Relaxed crystal structures

Li2NpSe3 (Cmmm), relaxed in r2SCAN:
{"group": "Cmmm", "cell": {"a": 5.666, "b": 12.505, "c": 4.189}, "sites": [["Li", "4i", 0, 0.1387, 0], ["Np", "2c", 0.5, 0, 0.5], ["Se", "2d", 0, 0, 0.5], ["Se", "4i", 0, 0.3502, 0]]}

Np2Se5 (P42/nmc), relaxed in r2SCAN:
{"group": "P4_2/nmc", "origin": 1, "cell": {"a": 5.489, "c": 10.925}, "sites": [["Np", "4d", 0, 0.5, 0.1007], ["Se", "2a", 0, 0, 0], ["Se", "8g", 0, 0.242, 0.3531]]}

KNp2Se6 (Immm), relaxed in r2SCAN:
{"group": "Immm", "cell": {"a": 4.18, "b": 5.732, "c": 21.558}, "sites": [["K", "2a", 0, 0, 0], ["Np", "4j", 0.5, 0, 0.3159], ["Se", "4i", 0, 0, 0.222], ["Se", "8l", 0, 0.2068, 0.3986]]}

KTh2Se6 (Immm), no spin, relaxed in r2SCAN:
{"group": "Immm", "cell": {"a": 4.235, "b": 5.581, "c": 22.152}, "sites": [["K", "2a", 0, 0, 0], ["Th", "4j", 0.5, 0, 0.3229], ["Se", "4i", 0, 0, 0.2283], ["Se", "8l", 0, 0.2449, 0.3973]]}

Np2Se4S (P42/nmc), relaxed in r2SCAN:
{"group": "P4_2/nmc", "origin": 1, "cell": {"a": 5.404, "c": 10.983}, "sites": [["Np", "4d", 0, 0.5, 0.0947], ["S", "2a", 0, 0, 0], ["Se", "8g", 0, 0.2435, 0.3515]]}

Np2Se4S (P21/m), relaxed in r2SCAN:
{"group": "P2_1/m", "cell": {"a": 5.393, "b": 5.342, "c": 11.332, "beta": 95.92}, "sites": [["Np", "2e", 0.1932, 0.25, 0.1657], ["Np", "2e", 0.2895, 0.25, 0.6555], ["Se", "2e", 0.0769, 0.25, 0.8945], ["Se", "2e", 0.5886, 0.25, 0.8955], ["Se", "4f", 0.2289, 0.5055, 0.4011], ["S", "2e", 0.7034, 0.25, 0.2567]]}

NpSe2 (Cmcm), relaxed in r2SCAN:
{"group": "Cmcm", "cell": {"a": 4.186, "b": 13.204, "c": 5.562}, "sites": [["Np", "4c", 0, 0.6362, 0.25], ["Se", "4c", 0, 0.2879, 0.25], ["Se", "4a", 0, 0, 0]]}

NpSeS (Cmcm), relaxed in r2SCAN:
{"group": "Cmcm", "cell": {"a": 4.134, "b": 12.927, "c": 5.407}, "sites": [["Np", "4c", 0, 0.6435, 0.25], ["S", "4c", 0, 0.2856, 0.25], ["Se", "4a", 0, 0, 0]]}

NpSe3 (P21/m), relaxed in r2SCAN:
{"group": "P2_1/m", "cell": {"a": 5.688, "b": 4.132, "c": 9.732, "beta": 97.77}, "sites": [["Np", "2e", 0.2841, 0.25, 0.6495], ["Se", "2e", 0.7646, 0.25, 0.5608], ["Se", "2e", 0.4663, 0.25, 0.1774], ["Se", "2e", 0.8753, 0.25, 0.1717]]}

Np2Se3S2 (P42/mcm), relaxed in r2SCAN:
{"group": "P4_2/mcm", "cell": {"a": 7.663, "c": 5.321}, "sites": [["Np", "4i", 0.2825, 0.2825, 0], ["Se", "2b", 0, 0, 0.25], ["Se", "4e", 0, 0.5, 0.25], ["S", "4j", 0.3562, 0.3562, 0.5]]}

Sc2NpSe6 (Cmcm), relaxed in r2SCAN:
{"group": "Cmcm", "cell": {"a": 11.868, "b": 12.827, "c": 5.393}, "sites": [["Np", "4c", 0, 0.6349, 0.25], ["Sc", "8g", 0.3366, 0.6397, 0.25], ["Se", "4c", 0, 0.2822, 0.25], ["Se", "8g", 0.3258, 0.2853, 0.25], ["Se", "4a", 0, 0, 0], ["Se", "8e", 0.3248, 0, 0]]}

NpSeS (Cmcm), relaxed in r2SCAN:
{"group": "Cmcm", "cell": {"a": 4.134, "b": 12.887, "c": 16.223}, "sites": [["Np", "8f", 0, 0.6428, 0.0831], ["Np", "4c", 0, 0.3559, 0.25], ["S", "8f", 0, 0.2853, 0.0836], ["S", "4c", 0, 0.7141, 0.25], ["Se", "4a", 0, 0, 0], ["Se", "8f", 0, -0.0018, 0.167]]}
